Relaxed structures: P6/mmm MgB2(0001) on P63/mmc CuScO2(11-22)

8 cells of MgB2(0001) on 1 of CuScO2(11-22), with [1-100] along [1-100]; the film is strained by +4.7% and −3.6% in the plane and +0.2% along its normal. The learned potential PET-MAD placed the film on the substrate, for up to three pairs of terminations. DFT then relaxed up to 6 Å on each side of the interface, with the rest of the substrate held and the rest of the film rigid, and the same atoms of each slab alone.

The slab of P63/mmc CuScO2(11-22) alone (24 Cu, 48 O and 24 Sc atoms), relaxed in r2SCAN+rVV10:
96
Lattice="5.5636 0 0 0 11.8228 0 0 0 33.6" pbc="T T F"
O 3.501 6.307 7.178
Cu 3.729 7.98 7.745
O 3.842 9.775 8.091
Sc 2.604 5.26 8.398
Sc 5.543 10.725 8.488
O 0.756 5.833 8.715
O 1.69 11.762 8.692
Cu 0.7 7.591 9.082
Cu 1.738 1.654 9.256
O 1.816 3.46 9.54
O 0.9 9.337 9.57
Sc 2.766 10.338 9.733
Sc 0.064 4.545 10.025
O 3.706 5.349 10.154
O 4.62 11.309 10.168
Cu 3.751 7.144 10.593
Cu 4.682 1.225 10.685
O 4.667 2.988 11.117
O 3.706 8.894 11.114
Sc 2.805 3.872 11.382
Sc 5.557 9.844 11.437
O 1.845 10.821 11.675
O 0.98 4.925 11.757
Cu 1.839 0.753 12.155
Cu 0.955 6.679 12.24
O 1.855 2.506 12.67
O 0.923 8.438 12.67
Sc 2.782 9.416 12.912
Sc 0 3.479 12.98
O 3.709 4.473 13.216
O 4.636 10.384 13.216
Cu 4.636 0.317 13.712
Cu 3.709 6.228 13.712
O 4.636 2.073 14.208
O 3.709 7.984 14.208
Sc 2.782 3.054 14.485
Sc 0 8.966 14.485
O 0.927 4.036 14.762
O 1.855 9.947 14.762
Cu 0.927 5.792 15.258
Cu 1.855 11.703 15.258
O 1.855 1.637 15.753
O 0.927 7.548 15.753
Sc 0 2.618 16.03
Sc 2.782 8.53 16.03
O 3.709 3.6 16.308
O 4.636 9.511 16.308
Cu 3.709 5.356 16.803
Cu 4.636 11.267 16.803
O 4.636 1.2 17.299
O 3.709 7.112 17.299
Sc 2.782 2.182 17.576
Sc 0 8.093 17.576
O 0.927 3.163 17.853
O 1.855 9.075 17.853
Cu 0.927 4.919 18.349
Cu 1.855 10.831 18.349
O 1.855 0.764 18.845
O 0.927 6.675 18.845
Sc 0 1.745 19.122
Sc 2.782 7.657 19.122
O 3.709 2.727 19.399
O 4.636 8.638 19.399
Cu 3.709 4.483 19.895
Cu 4.636 10.394 19.895
O 4.636 0.333 20.4
O 3.714 6.234 20.369
Sc 2.782 1.32 20.634
Sc 0.001 7.206 20.693
O 0.928 2.299 20.937
O 1.86 8.184 20.936
Cu 1.84 9.94 21.379
Cu 0.948 4.046 21.454
O 0.935 5.798 21.927
O 1.799 11.697 21.85
Sc 5.545 0.944 22.242
Sc 2.79 6.766 22.169
O 3.669 1.814 22.495
O 4.636 7.726 22.491
Cu 3.65 3.579 22.9
Cu 4.581 9.471 23.029
O 3.727 5.311 23.433
O 4.644 11.274 23.441
Sc 2.721 0.248 23.586
Sc 0.012 6.288 23.876
O 1.888 7.275 24.027
O 0.972 1.333 24.081
Cu 1.047 3.136 24.364
Cu 2.1 9.031 24.462
O 1.095 4.855 24.899
O 2.039 10.771 24.89
Sc 2.804 5.889 25.115
Sc 0.182 11.33 25.195
O 4.489 6.857 25.503
Cu 4.616 8.646 25.844
O 4.814 10.323 26.413
